Relaxed structures from a DFT study of an O vacancy near the interface of amorphous ZrO2 on amorphous Al2O3

They can include metastable forms and reference structures, such as a clean host or a free molecule. Learned potentials proposed many of the starting structures, and made any amorphous part.

A periodic cell (Al52O157Zr40, charge +2), relaxed in r2SCAN:
249
Lattice="11 0 0 0 11 0 0 0 23.5601" pbc="T T T"
Al 7.815 5.354 0.121
Zr 0.112 6.787 0.092
O 8.568 6.928 0.274
Zr 4.532 2.255 0.462
O 3.555 5.272 0.522
Zr 4.9 9.514 0.63
Zr 8.325 1.879 0.791
Zr 1.48 9.649 0.81
O 4.865 7.423 0.875
Zr 8.408 8.813 0.949
O 10.55 2.248 0.995
O 1.85 7.524 1.137
O 10.524 8.616 1.068
O 1.74 0.629 1.247
O 8.695 10.982 1.365
O 6.606 9.546 1.609
O 7.234 5.124 1.759
O 5.028 3.659 1.932
O 3.437 9.618 1.945
Zr 10.83 3.996 2.032
Zr 5.138 5.701 1.994
O 10.351 6.006 2.083
O 4.205 1.319 2.179
O 7.051 1.62 2.55
O 1.553 3.529 2.817
O 1.113 9.402 2.855
Zr 2.196 1.606 2.989
O 8.692 8.911 3.065
Zr 10.67 7.948 3.157
O 3.707 6.382 3.268
Zr 2.787 8.213 3.313
Zr 7.559 10.764 3.264
O 9.4 3.657 3.456
O 6.539 6.771 3.484
Zr 5.324 2.497 3.633
Zr 8.134 5.405 3.574
O 1.27 6.855 3.971
O 9.123 0.692 4.236
O 6.946 3.915 4.302
O 3.541 1.893 4.444
O 6.172 9.671 4.405
O 1.127 0.945 4.54
O 4.491 4.263 4.489
O 9.359 6.943 4.477
Zr 2.732 5.318 4.828
Zr 7.458 8.041 4.899
Zr 8.406 2.478 5.066
O 3.389 8.707 5.094
O 10.972 8.921 5.078
O 6.524 1.529 5.2
Zr 10.539 10.846 5.548
O 1.889 3.608 5.659
O 7.495 5.993 5.73
O 8.591 9.603 5.715
Zr 5.779 4.845 6.01
Zr 2.439 1.53 6.194
Zr 10.789 7.219 6.229
Zr 4.814 9.529 6.187
O 4.216 0.452 6.341
O 10.083 2.015 6.28
O 10.141 5.207 6.335
O 4.029 6.017 6.373
O 1.533 6.075 6.353
O 6.503 8.368 6.663
O 7.729 3.456 6.764
O 1.366 10.921 6.82
O 4.817 3.304 7.129
Zr 0.713 4.21 7.239
Zr 5.82 1.482 7.406
O 7.836 0.848 7.62
Zr 8.447 5.232 7.601
O 1.041 8.174 7.598
Zr 7.862 9.742 7.607
O 9.979 10.54 7.586
O 9.318 7.357 7.727
O 1.573 2.423 7.928
Zr 2.759 7.014 7.902
O 5.87 10.43 7.947
O 6.36 5.343 7.984
O 3.761 8.822 7.964
Zr 9.575 1.676 8.273
O 9.993 3.776 8.463
Zr 0.754 9.972 8.543
O 1.454 5.474 8.653
O 3.93 1.07 8.847
Zr 5.047 4.224 9.048
O 6.166 2.459 9.211
O 4.107 6.087 9.417
O 8.443 9.356 9.518
O 0.042 0.83 9.55
O 8.576 5.609 9.617
Zr 4.323 10.122 9.555
Zr 2.238 1.834 9.842
O 3.183 3.709 9.818
Zr 9.489 7.479 9.949
O 2.211 10.491 9.891
O 8.927 2.191 10.149
O 5.816 8.552 10.138
O 0.065 8.778 10.104
O 2.304 7.455 10.186
Zr 2.063 5.367 10.584
O 5.848 0.01 10.672
O 0.812 3.691 10.659
Zr 9.596 4.07 10.659
Zr 5.655 1.934 11.14
O 5.583 4.079 11.076
O 10.684 6.086 11.097
Zr 4.531 7.301 11.057
Zr 7.293 9.655 11.199
O 3.722 1.641 11.447
O 3.702 9.133 11.445
Zr 10.184 0.875 11.507
O 8.473 7.887 11.61
Zr 1.583 8.99 11.606
O 1.302 1.447 11.801
O 8.216 0.371 11.959
O 8.229 4.458 12.166
O 3.275 5.994 12.182
O 6.196 6.587 12.199
O 10.183 2.755 12.316
Al 6.508 4.851 12.302
O 10.97 10.136 12.316
Al 0.899 3.175 12.395
Al 2.766 1.229 12.923
Al 10.789 6.305 12.883
O 6.484 2.13 12.965
O 1.155 7.482 13.006
Al 7.57 7.371 13.121
O 0.765 4.828 13.155
O 6.965 9.124 13.162
O 2.137 10.468 13.413
Al 8.114 1.342 13.555
O 2.26 2.917 13.554
O 9.118 6.319 13.67
O 4.293 0.62 13.767
Al 2.775 6.607 13.803
O 9.827 0.752 13.863
Al 8.389 4.545 14.142
O 6.594 4.601 14.058
O 3.587 8.197 14.132
Al 0.339 10.687 14.077
Al 5.63 1.519 14.41
Al 3.619 10.02 14.425
O 8.631 2.817 14.49
O 4.391 5.842 14.639
O 7.028 0.459 14.743
Al 1.551 4.108 14.833
Al 6.859 9.683 14.846
O 6.782 7.336 14.882
O 0.877 1.207 15.068
Al 10.232 2.128 15.085
O 1.967 5.844 15.229
Al 4.919 7.509 15.174
Al 5.37 4.568 15.317
O 10.83 3.848 15.405
O 10.824 9.638 15.385
O 5.194 9.491 15.469
O 5.209 2.743 15.625
O 8.229 9.183 15.838
O 8.406 5.205 15.936
O 3.15 10.876 15.934
Al 8.195 7.311 16.07
Al 2.205 1.366 16.212
O 2.385 3.216 16.172
O 9.973 7.057 16.321
O 9.677 1.223 16.511
Al 10.223 5.181 16.547
Al 0.038 8.428 16.648
Al 9.314 10.425 16.559
O 4.265 7.308 16.823
O 5.826 4.86 17.048
Al 2.287 6.237 16.978
Al 4.355 10.288 17.178
O 1.596 7.883 17.308
Al 5.519 2.353 17.403
Al 7.617 4.648 17.465
O 0.723 5.426 17.455
O 7.256 2.83 17.569
O 7.299 7.151 17.618
O 5.364 0.664 17.691
O 8.037 0.018 17.837
Al 8.575 1.686 17.772
O 10.332 9.649 17.797
O 2.513 1.557 17.92
Al 2.492 3.402 17.965
O 9.537 4.332 18.05
Al 5.561 7.587 17.97
O 3.179 5.155 18.115
O 5.49 9.294 18.191
O 2.941 10.04 18.331
O 4.415 3.145 18.629
Al 4.916 4.949 18.653
Al 2.096 8.63 18.831
Al 6.777 10.327 18.835
O 1.07 3.491 19.118
Al 0.07 5.013 19.106
O 7.537 5.112 19.203
O 5.314 6.558 19.344
Al 2.718 0.462 19.39
O 9.192 2.075 19.358
O 9.683 6.82 19.35
Al 7.943 6.984 19.374
Al 10.685 10.31 19.392
O 7.593 8.902 19.636
O 0.886 0.537 19.662
Al 8.704 3.842 19.742
O 0.656 8.916 19.836
O 1.096 6.189 20.015
O 3.047 7.886 20.076
Al 0.99 2.188 20.287
O 6.7 0.369 20.4
Al 10.9 7.431 20.392
O 2.737 1.935 20.453
O 5.302 4.426 20.517
Al 3.939 3.193 20.57
O 9.476 10.774 20.555
Al 8.29 1.26 20.722
O 10.072 4.45 20.718
O 3.84 10.582 20.673
Al 2.65 6.261 20.88
O 7.706 2.982 20.966
O 7.261 7.006 21.123
Al 5.745 6.072 21.172
O 2.868 4.461 21.293
Al 3.943 8.833 21.302
Al 7.263 8.758 21.349
Al 5.22 0.353 21.493
O 4.983 2.233 21.667
O 4.27 6.869 21.836
O 0.308 2.376 21.931
Al 6.346 3.446 21.899
O 5.638 9.273 21.927
O 10.578 7.707 22.062
Al 10.325 3.804 22.333
Al 9.685 10.637 22.29
O 8.747 1.144 22.495
O 1.895 6.389 22.522
O 6.424 5.089 22.631
O 8.377 9.444 22.563
O 3.112 8.932 22.947
Al 2.335 4.492 23.029
O 0.296 10.82 22.986
O 4.929 0.34 23.283
Al 0.899 1.552 23.482
O 6.585 2.587 23.53
O 2.516 2.719 23.509
O 8.985 4.022 23.485
O 0.506 4.615 23.496
Al 3.318 7.015 23.498

A periodic cell (Al52O157Zr40, charge +1, net moment 1 μB), relaxed in r2SCAN:
249
Lattice="11 0 0 0 11 0 0 0 23.5601" pbc="T T T"
Zr 0.046 6.749 0.06
Zr 4.757 2.328 0.403
O 3.733 5.634 0.578
O 6.963 7.101 0.586
O 10.146 2.53 0.695
Zr 8.203 1.708 0.833
O 1.439 0.929 1.026
O 10.044 8.362 1.05
Zr 4.462 10.069 1.081
Zr 7.955 8.755 1.206
Zr 0.862 9.859 1.176
O 1.411 7.853 1.434
O 4.321 7.914 1.488
O 8.557 10.87 1.459
O 7.563 4.84 1.588
Zr 5.377 5.837 1.914
O 6.263 9.797 1.87
O 4.304 1.131 2.01
O 5.104 3.755 1.968
Zr 10.964 3.908 2.077
O 10.328 5.836 2.072
O 2.744 10.028 2.293
O 7.032 1.653 2.54
O 1.649 3.244 2.719
Zr 2.328 1.304 2.892
O 0.055 9.996 2.896
Zr 10.621 7.79 3.075
Zr 2.91 7.914 3.144
O 8.467 8.935 3.247
Zr 8.34 5.286 3.379
O 4.013 6.207 3.381
O 6.726 6.641 3.384
O 9.576 3.503 3.53
Zr 7.467 10.824 3.462
Zr 5.395 2.554 3.645
O 1.496 6.547 3.701
O 3.625 1.77 4.346
O 7.057 3.904 4.293
O 9.427 6.784 4.424
O 9.093 0.537 4.545
O 1.212 0.902 4.523
O 4.538 4.109 4.657
O 6.295 9.682 4.652
Zr 2.786 5.255 4.861
Zr 7.484 7.903 4.935
O 0.327 8.63 4.95
O 3.562 8.632 4.878
O 6.569 1.471 5.109
Zr 8.492 2.485 5.162
Zr 10.826 10.545 5.266
O 1.92 3.534 5.631
O 7.461 6.02 5.875
O 8.979 8.915 5.942
Zr 5.851 4.768 6.059
Zr 2.509 1.488 6.165
Zr 4.794 9.434 6.227
O 4.272 0.397 6.325
O 1.414 6.043 6.255
Zr 10.57 7.208 6.29
O 10.177 2.371 6.351
O 10.017 5.199 6.387
O 3.993 5.962 6.434
O 6.531 8.363 6.732
O 1.476 10.79 6.713
O 7.584 3.423 6.788
Zr 0.61 4.12 7.11
O 4.774 3.208 7.171
Zr 5.863 1.434 7.388
O 10.065 10.582 7.413
O 7.918 0.832 7.462
O 0.938 8.114 7.599
Zr 7.943 9.709 7.582
Zr 8.385 5.196 7.74
O 1.534 2.336 7.895
Zr 2.651 6.92 7.858
O 9.274 7.202 7.932
O 3.716 8.754 7.946
O 5.916 10.424 7.991
O 6.309 5.271 8.071
Zr 9.649 1.646 8.223
O 9.936 3.789 8.523
Zr 0.749 9.94 8.481
O 1.443 5.341 8.583
O 3.884 1.004 8.825
Zr 4.981 4.123 9.056
O 6.153 2.364 9.232
O 4.037 6 9.412
O 0.05 0.756 9.528
O 8.434 9.388 9.489
Zr 4.309 10.068 9.536
Zr 2.216 1.767 9.813
O 3.135 3.634 9.848
O 8.484 5.55 9.754
O 2.197 10.424 9.87
Zr 9.484 7.427 10.006
O 8.957 2.103 10.107
O 2.219 7.389 10.125
O 5.812 8.504 10.124
O 0.029 8.782 10.081
Zr 2.027 5.327 10.537
O 0.762 3.668 10.661
Zr 9.582 4.005 10.665
O 5.777 10.949 10.724
Zr 4.526 7.223 11.01
O 5.563 4.028 11.081
O 10.683 6.063 11.098
Zr 5.644 1.883 11.171
Zr 7.26 9.637 11.188
O 3.71 1.582 11.443
O 3.671 9.038 11.4
Zr 10.166 0.821 11.486
O 8.442 7.899 11.628
Zr 1.556 8.948 11.557
O 1.28 1.414 11.782
O 8.181 0.36 11.953
O 8.228 4.396 12.189
O 3.244 5.979 12.163
O 6.188 6.554 12.173
O 10.158 2.691 12.312
Al 6.516 4.819 12.278
O 10.951 10.093 12.315
Al 0.873 3.139 12.383
Al 2.749 1.21 12.915
Al 10.783 6.278 12.888
O 6.469 2.121 12.987
O 1.141 7.46 12.997
Al 7.533 7.36 13.124
O 0.721 4.787 13.162
O 6.917 9.115 13.158
O 2.127 10.455 13.385
O 2.244 2.899 13.527
Al 8.106 1.336 13.552
O 9.105 6.309 13.653
O 4.258 0.632 13.82
Al 2.769 6.612 13.784
O 9.808 0.719 13.865
O 6.601 4.632 14.04
Al 8.387 4.535 14.125
O 3.558 8.201 14.143
Al 0.334 10.667 14.062
Al 5.617 1.519 14.445
Al 3.581 10.012 14.432
O 8.631 2.81 14.496
O 4.385 5.878 14.643
O 7.026 0.458 14.745
Al 1.553 4.084 14.817
Al 6.85 9.69 14.841
O 6.772 7.328 14.884
O 0.867 1.194 15.052
Al 10.228 2.113 15.08
O 1.961 5.835 15.209
Al 4.91 7.542 15.179
Al 5.385 4.615 15.295
O 10.841 3.831 15.418
O 10.829 9.629 15.391
O 5.185 9.488 15.46
O 5.212 2.822 15.568
O 8.234 9.171 15.809
O 8.412 5.216 15.92
O 3.054 10.785 15.949
O 2.397 3.183 16.146
Al 8.197 7.304 16.06
Al 2.188 1.329 16.215
O 9.977 7.069 16.314
O 9.665 1.202 16.498
Al 10.233 5.18 16.53
Al 9.336 10.403 16.526
Al 0.055 8.428 16.664
O 4.295 7.362 16.843
Al 2.286 6.262 16.949
O 5.856 4.879 17.035
Al 4.354 10.292 17.166
Al 5.499 2.404 17.332
O 1.626 7.915 17.332
O 5.279 0.735 17.412
Al 7.643 4.614 17.443
O 0.717 5.501 17.442
O 7.252 2.813 17.546
O 7.322 7.168 17.632
Al 8.538 1.638 17.746
O 10.352 9.664 17.804
O 8.043 10.959 17.812
O 2.459 1.552 17.927
Al 2.545 3.394 17.935
O 9.556 4.303 17.995
O 3.187 5.177 18.038
Al 5.591 7.629 17.99
O 5.553 9.352 18.219
O 2.978 10.079 18.385
O 4.392 3.163 18.559
Al 4.895 4.962 18.605
Al 2.123 8.67 18.861
Al 6.931 10.208 18.916
O 1.121 3.562 19.06
Al 0.135 5.093 19.093
O 7.598 5.082 19.182
O 9.217 2.029 19.315
O 5.294 6.569 19.342
O 9.754 6.774 19.326
Al 2.708 0.53 19.425
Al 8.003 6.914 19.366
Al 10.69 10.341 19.404
O 0.863 0.588 19.72
Al 8.817 3.827 19.679
O 7.708 8.793 19.692
O 0.663 8.949 19.847
O 1.145 6.26 20.087
Al 0.956 2.281 20.242
O 3.067 8.003 20.166
O 6.757 0.455 20.262
O 5.337 4.413 20.428
Al 10.899 7.472 20.402
O 2.699 2.065 20.458
O 10.219 4.428 20.59
O 9.43 10.698 20.562
Al 8.337 1.259 20.716
Al 3.926 3.263 20.662
O 3.782 10.739 20.713
O 7.912 3.034 21.027
Al 2.668 6.43 20.985
Al 5.706 6.059 21.143
O 7.291 6.877 21.136
O 2.969 4.673 21.35
Al 3.974 9.013 21.341
Al 5.32 0.324 21.422
Al 7.212 8.612 21.379
O 5.087 2.235 21.591
O 5.688 9.416 21.561
Al 6.424 3.443 21.774
O 0.236 2.452 21.891
O 4.383 7.021 21.911
O 10.492 7.738 22.058
Al 10.455 4.068 22.296
Al 9.399 10.389 22.288
O 8.557 0.946 22.499
O 6.323 5.019 22.582
O 1.976 6.666 22.678
O 8.199 9.206 22.703
Al 2.577 4.689 23.132
O 9.365 5.272 23.053
O 3.314 9.116 23.053
O 10.916 10.742 23.055
O 5.092 0.359 23.227
Al 0.329 1.453 23.341
O 6.739 2.676 23.442
O 3.056 3.034 23.442
O 0.76 4.609 23.51
Al 7.696 5.59 23.533
Al 3.483 7.328 23.513

A periodic cell (Al52O157Zr40, charge +2), relaxed in r2SCAN:
249
Lattice="11 0 0 0 11 0 0 0 23.5601" pbc="T T T"
Zr 0.027 6.817 0.032
Zr 4.769 2.342 0.391
O 9.944 2.942 0.479
O 3.668 5.672 0.559
O 6.963 7.173 0.624
Zr 8.2 1.82 0.889
Zr 4.375 10.118 1.028
O 9.97 8.365 1.053
Zr 7.88 8.919 1.131
O 0.747 1.127 1.238
Zr 0.684 9.966 1.282
O 7.61 4.87 1.542
O 1.319 7.935 1.492
O 4.259 7.965 1.471
O 8.573 10.955 1.536
O 6.197 9.88 1.824
Zr 5.331 5.841 1.879
O 4.199 1.172 1.959
O 5.118 3.784 1.955
Zr 10.957 3.959 2.017
O 10.363 5.888 2.028
O 2.58 10.179 2.158
O 6.918 1.651 2.515
O 1.668 3.433 2.749
Zr 2.22 1.446 2.782
O 10.891 9.904 3.047
Zr 10.634 7.766 3.133
Zr 2.895 7.928 3.107
O 8.334 8.861 3.166
O 3.942 6.209 3.336
O 9.534 3.489 3.446
Zr 8.223 5.209 3.399
O 6.63 6.552 3.393
Zr 7.399 10.845 3.468
Zr 5.327 2.542 3.653
O 1.452 6.611 3.701
O 3.533 1.782 4.286
O 7.022 3.853 4.311
O 9.362 6.741 4.331
O 1.143 0.908 4.419
O 9.031 0.512 4.549
O 4.496 4.117 4.642
O 6.238 9.664 4.622
Zr 2.723 5.237 4.83
O 3.519 8.716 4.796
Zr 7.423 7.886 4.9
O 0.296 8.558 4.979
O 6.52 1.439 5.074
Zr 8.455 2.446 5.192
Zr 10.787 10.524 5.223
O 1.871 3.525 5.609
O 7.438 5.99 5.844
O 8.931 8.876 5.895
Zr 2.434 1.466 6.084
Zr 5.784 4.792 6.072
O 1.379 6.021 6.246
Zr 4.748 9.446 6.208
O 4.213 0.414 6.31
O 10.153 2.33 6.342
Zr 10.522 7.183 6.318
O 9.985 5.181 6.378
O 3.953 5.974 6.393
O 1.406 10.767 6.639
O 6.478 8.343 6.694
O 7.57 3.397 6.798
Zr 0.59 4.098 7.121
O 4.771 3.228 7.18
O 7.87 0.81 7.434
Zr 5.804 1.425 7.421
O 10.014 10.541 7.405
O 0.889 8.082 7.607
Zr 7.907 9.676 7.565
Zr 8.355 5.169 7.738
O 1.552 2.308 7.864
Zr 2.616 6.907 7.861
O 9.215 7.199 7.927
O 3.671 8.748 7.911
O 5.878 10.394 7.961
O 6.283 5.285 8.062
Zr 9.598 1.617 8.224
O 9.921 3.76 8.511
Zr 0.72 9.934 8.465
O 1.432 5.314 8.578
O 3.921 0.992 8.835
Zr 4.976 4.125 9.083
O 6.15 2.365 9.24
O 4.027 6.002 9.419
O 0.029 0.746 9.503
O 8.398 9.372 9.476
Zr 4.303 10.043 9.53
O 8.477 5.53 9.745
Zr 2.227 1.759 9.795
O 3.127 3.632 9.841
O 2.189 10.42 9.833
Zr 9.466 7.417 10.008
O 8.932 2.088 10.104
O 2.172 7.373 10.102
O 5.801 8.492 10.121
O 0 8.796 10.068
Zr 2.012 5.329 10.547
O 0.751 3.667 10.655
Zr 9.574 3.989 10.667
O 5.778 10.937 10.713
Zr 4.541 7.205 11.025
O 5.563 4.022 11.097
O 10.673 6.064 11.1
Zr 5.654 1.867 11.182
Zr 7.257 9.631 11.196
O 3.715 1.587 11.426
O 3.653 9.016 11.383
Zr 10.172 0.802 11.478
Zr 1.543 8.932 11.547
O 8.438 7.889 11.629
O 1.289 1.407 11.759
O 8.191 0.342 11.961
O 8.239 4.395 12.199
O 3.239 5.984 12.171
O 6.193 6.541 12.186
O 10.155 2.67 12.296
Al 6.525 4.802 12.299
O 10.969 10.092 12.316
Al 0.87 3.125 12.376
Al 2.764 1.206 12.903
Al 10.784 6.272 12.894
O 6.497 2.132 12.987
O 1.145 7.458 12.994
Al 7.54 7.351 13.14
O 0.715 4.773 13.158
O 6.919 9.105 13.166
O 2.147 10.468 13.397
O 2.24 2.885 13.524
Al 8.133 1.341 13.557
O 9.11 6.306 13.668
O 4.3 0.635 13.782
Al 2.787 6.622 13.802
O 9.83 0.722 13.874
O 6.613 4.629 14.063
Al 0.357 10.677 14.066
Al 8.401 4.535 14.153
O 3.585 8.21 14.16
Al 5.643 1.525 14.444
Al 3.614 10.029 14.437
O 8.655 2.811 14.505
O 7.049 0.461 14.748
O 4.394 5.875 14.675
Al 1.556 4.085 14.811
Al 6.873 9.693 14.847
O 6.792 7.322 14.902
O 0.881 1.198 15.078
Al 10.242 2.112 15.108
O 1.953 5.839 15.209
Al 4.934 7.544 15.204
Al 5.402 4.609 15.323
O 10.856 3.831 15.44
O 10.843 9.622 15.368
O 5.214 9.508 15.48
O 5.244 2.805 15.601
O 8.248 9.171 15.825
O 3.133 10.852 15.944
O 8.433 5.199 15.957
O 2.419 3.219 16.148
Al 8.221 7.297 16.078
Al 2.224 1.363 16.21
O 10.002 7.059 16.319
O 9.675 1.21 16.527
Al 9.344 10.41 16.53
Al 10.246 5.166 16.562
Al 0.078 8.427 16.634
O 4.362 7.378 16.872
Al 2.263 6.241 16.953
O 5.885 4.855 17.066
Al 4.418 10.323 17.176
O 1.656 7.913 17.296
Al 5.538 2.424 17.379
O 5.33 0.755 17.533
Al 7.676 4.609 17.499
O 0.719 5.494 17.487
O 7.295 2.809 17.627
O 7.365 7.145 17.658
Al 8.589 1.634 17.823
O 10.385 9.664 17.775
O 2.495 1.583 17.919
Al 2.551 3.416 17.948
O 8.09 10.956 17.859
O 9.577 4.277 18.044
Al 5.649 7.654 18.013
O 3.2 5.204 18.053
O 5.603 9.372 18.249
O 3.018 10.101 18.356
O 4.404 3.195 18.596
Al 4.91 4.995 18.612
Al 2.191 8.677 18.805
Al 6.976 10.228 18.965
O 1.148 3.571 19.104
Al 0.131 5.074 19.148
O 7.634 5.067 19.249
O 9.768 6.767 19.349
Al 10.759 10.374 19.34
Al 2.75 0.559 19.403
O 9.295 1.977 19.398
O 5.356 6.585 19.364
Al 8.018 6.896 19.406
O 0.913 0.611 19.705
Al 8.849 3.784 19.742
O 7.725 8.774 19.712
O 0.727 8.967 19.779
O 1.142 6.258 20.131
O 3.102 7.995 20.131
Al 0.995 2.289 20.294
Al 10.943 7.514 20.339
O 6.892 0.42 20.402
O 2.738 2.071 20.465
O 5.357 4.435 20.451
Al 3.947 3.282 20.638
O 9.548 10.597 20.59
O 10.222 4.423 20.668
O 3.842 10.761 20.666
Al 8.519 1.18 20.874
Al 2.677 6.444 21.002
O 7.962 2.982 21.091
Al 5.72 6.071 21.165
O 7.308 6.895 21.215
Al 3.982 9.044 21.293
Al 5.355 0.341 21.421
O 2.973 4.678 21.399
Al 7.204 8.644 21.384
O 5.096 2.259 21.595
O 5.683 9.416 21.582
Al 6.452 3.449 21.754
O 0.283 2.463 21.921
O 4.371 7.005 21.91
O 10.465 8.021 21.964
Al 9.823 9.725 22.094
Al 10.41 4.039 22.41
O 9.026 1.057 22.646
O 6.346 5.013 22.617
O 1.91 6.822 22.648
O 8.211 9.31 22.665
O 9.414 5.514 22.999
O 3.348 9.148 23.001
O 0.101 10.551 22.953
O 5.077 0.38 23.212
Al 10.813 1.331 23.192
Al 2.565 4.634 23.16
O 6.765 2.608 23.401
O 3.023 3 23.544
O 0.775 4.711 23.538
Al 7.718 5.702 23.502
Al 3.459 7.37 23.472

A periodic cell (Al52O157Zr40, charge +2), relaxed in r2SCAN:
249
Lattice="11 0 0 0 11 0 0 0 23.5601" pbc="T T T"
O 2.58 2.733 -0.002
Al 0.982 1.643 0.064
O 6.547 2.584 0.06
Zr 0.243 6.749 0.116
Al 7.811 5.351 0.162
O 8.255 7.013 0.408
O 3.631 5.297 0.474
Zr 5.057 9.502 0.471
Zr 4.528 2.147 0.603
Zr 1.561 9.705 0.668
Zr 8.382 2.034 0.856
O 10.631 8.621 1.035
Zr 8.509 8.841 0.989
O 10.62 2.333 1.075
O 4.713 7.495 1.066
O 1.982 7.569 1.099
O 8.717 0.104 1.349
O 1.908 0.651 1.305
O 6.668 9.577 1.568
O 7.265 4.93 1.79
O 3.509 9.732 1.755
Zr 5.227 5.621 1.915
O 4.901 3.607 2.028
O 10.438 6.061 1.991
Zr 10.938 4.071 2.172
O 4.624 1.043 2.269
O 7.29 1.837 2.724
O 1.312 9.498 2.742
O 1.611 4.249 3.021
Zr 3.056 8.033 2.96
O 8.793 9.014 3.087
Zr 2.738 0.2 3.192
Zr 10.815 8.013 3.161
Zr 7.571 10.864 3.153
O 3.955 6.273 3.352
O 6.627 6.794 3.356
O 9.447 3.707 3.572
Zr 8.112 5.368 3.657
Zr 5.263 2.507 3.77
O 1.521 6.981 3.752
O 3.461 1.711 4.332
O 6.872 3.962 4.44
O 9.444 6.896 4.363
O 3.512 9.46 4.414
O 6.355 9.786 4.392
O 8.978 0.522 4.501
O 1.181 0.7 4.519
O 4.334 4.141 4.649
Zr 2.513 5.207 4.598
Zr 7.462 8.083 4.807
O 0.109 8.907 4.985
Zr 8.371 2.453 5.114
O 6.423 1.591 5.303
O 1.78 3.555 5.637
Zr 10.621 10.802 5.571
O 7.443 6.058 5.719
Zr 5.584 5.06 6.016
O 8.862 9.006 5.989
Zr 2.333 1.574 6.121
O 1.363 6.091 6.183
Zr 4.709 9.598 6.163
O 10.162 2.032 6.263
O 3.945 6.253 6.309
Zr 10.491 7.305 6.286
O 4.132 0.527 6.401
O 10.001 5.255 6.37
O 6.375 8.435 6.538
O 7.887 3.302 6.905
O 1.334 10.951 6.896
O 4.811 3.396 7.158
Zr 0.62 4.222 7.174
Zr 5.763 1.519 7.423
O 7.77 0.777 7.574
O 0.887 8.188 7.567
Zr 7.81 9.695 7.627
O 9.917 10.58 7.588
Zr 8.374 5.181 7.678
Zr 2.612 7.013 7.785
O 3.613 8.875 7.788
O 1.58 2.468 7.931
O 9.219 7.241 7.913
O 5.782 10.418 7.906
O 6.309 5.373 7.951
Zr 9.473 1.716 8.221
O 9.997 3.802 8.509
O 1.436 5.462 8.571
Zr 0.667 9.989 8.584
O 3.946 1.09 8.933
Zr 5.014 4.251 9.069
O 6.153 2.488 9.221
O 4.042 6.112 9.382
O 10.991 0.864 9.534
O 8.346 9.345 9.515
Zr 4.265 10.116 9.518
O 8.459 5.539 9.705
Zr 2.19 1.852 9.83
O 3.162 3.726 9.812
O 2.166 10.496 9.884
Zr 9.425 7.433 10.014
O 8.871 2.184 10.137
O 5.74 8.552 10.087
O 10.978 8.786 10.132
O 2.227 7.473 10.153
Zr 2.043 5.382 10.523
O 0.798 3.715 10.681
Zr 9.557 4.04 10.679
O 5.766 10.995 10.687
Zr 4.479 7.3 11.04
Zr 5.58 1.937 11.126
O 5.541 4.089 11.094
O 10.633 6.084 11.118
Zr 7.218 9.665 11.217
O 3.649 9.121 11.437
Zr 10.152 0.862 11.49
O 3.659 1.691 11.48
O 8.392 7.905 11.639
Zr 1.532 8.977 11.616
O 1.252 1.446 11.801
O 8.181 0.349 11.959
O 8.202 4.454 12.207
O 3.205 6.003 12.165
O 6.141 6.591 12.202
O 10.142 2.734 12.309
Al 6.48 4.856 12.309
O 10.929 10.132 12.33
Al 0.858 3.182 12.407
Al 2.711 1.231 12.935
O 6.442 2.114 12.946
Al 10.743 6.3 12.91
O 1.109 7.48 13.023
Al 7.503 7.38 13.144
O 0.682 4.814 13.206
O 6.879 9.133 13.18
O 2.091 10.464 13.424
Al 8.078 1.338 13.554
O 2.203 2.912 13.576
O 9.067 6.343 13.692
O 4.242 0.619 13.782
Al 2.735 6.606 13.806
O 9.783 0.742 13.882
Al 8.353 4.54 14.146
O 6.557 4.604 14.066
O 3.547 8.199 14.146
Al 0.295 10.682 14.093
Al 5.588 1.524 14.4
Al 3.571 10.02 14.438
O 8.594 2.811 14.499
O 4.352 5.848 14.639
O 6.984 0.467 14.751
Al 1.504 4.1 14.854
O 6.742 7.332 14.897
Al 6.823 9.695 14.868
O 0.837 1.196 15.091
Al 10.189 2.113 15.106
O 1.937 5.84 15.245
Al 4.883 7.512 15.182
Al 5.331 4.573 15.317
O 10.795 3.823 15.442
O 10.797 9.636 15.422
O 5.16 9.489 15.499
O 5.166 2.751 15.615
O 8.209 9.18 15.837
O 8.386 5.201 15.943
O 3.102 10.854 15.954
Al 8.18 7.299 16.062
Al 2.174 1.356 16.223
O 2.36 3.211 16.188
O 9.959 7.044 16.337
O 9.637 1.205 16.533
Al 10.203 5.165 16.566
Al 9.301 10.406 16.585
Al 0.014 8.418 16.678
O 4.249 7.313 16.839
O 5.809 4.864 17.044
Al 2.263 6.224 16.995
Al 4.333 10.268 17.186
O 1.558 7.858 17.35
Al 5.477 2.348 17.387
Al 7.6 4.603 17.45
O 7.216 2.805 17.545
O 0.717 5.381 17.468
O 7.291 7.181 17.62
O 5.29 0.674 17.681
Al 8.525 1.661 17.787
O 10.328 9.646 17.846
O 2.494 1.55 17.932
O 8.008 10.987 17.863
Al 2.48 3.398 17.977
Al 5.556 7.598 17.97
O 9.523 4.299 18.055
O 3.174 5.162 18.143
O 5.485 9.301 18.236
O 2.906 10.008 18.344
O 4.409 3.156 18.643
Al 4.927 4.961 18.66
Al 2.047 8.611 18.87
Al 6.798 10.282 18.903
Al 0.065 4.964 19.114
O 1.088 3.46 19.162
O 7.514 5.094 19.175
O 9.678 6.783 19.313
Al 2.732 0.447 19.375
O 9.122 2.08 19.369
O 5.34 6.573 19.354
Al 7.941 6.954 19.354
Al 10.678 10.301 19.454
O 0.91 0.509 19.724
O 7.628 8.88 19.695
Al 8.68 3.844 19.758
O 0.616 8.878 19.929
O 1.088 6.163 20.013
O 3.057 7.86 20.063
O 6.695 0.386 20.423
Al 1.042 2.165 20.351
Al 10.855 7.357 20.415
O 2.794 1.901 20.468
O 5.307 4.447 20.532
Al 3.954 3.211 20.564
O 3.923 10.55 20.629
O 9.485 10.831 20.612
O 10.08 4.415 20.709
Al 8.269 1.302 20.762
Al 2.652 6.241 20.847
O 7.664 3.02 21.001
O 7.332 6.934 21.131
Al 5.778 6.068 21.175
Al 4.013 8.805 21.247
O 2.869 4.457 21.292
Al 5.187 0.484 21.433
Al 7.369 8.682 21.414
O 4.979 2.283 21.699
O 4.318 6.876 21.832
O 0.385 2.4 21.994
Al 6.327 3.46 21.983
O 5.715 9.128 21.977
O 10.424 7.416 22.087
Al 10.384 3.83 22.343
Al 9.689 10.763 22.357
O 8.758 1.254 22.529
O 1.944 6.429 22.497
O 8.468 9.468 22.592
O 6.377 5.105 22.715
O 3.153 8.942 22.862
Al 2.399 4.469 23.04
O 0.319 10.913 23.045
O 4.914 0.325 23.197
O 9.008 4.08 23.438
Al 3.375 7.03 23.444
O 0.587 4.617 23.506
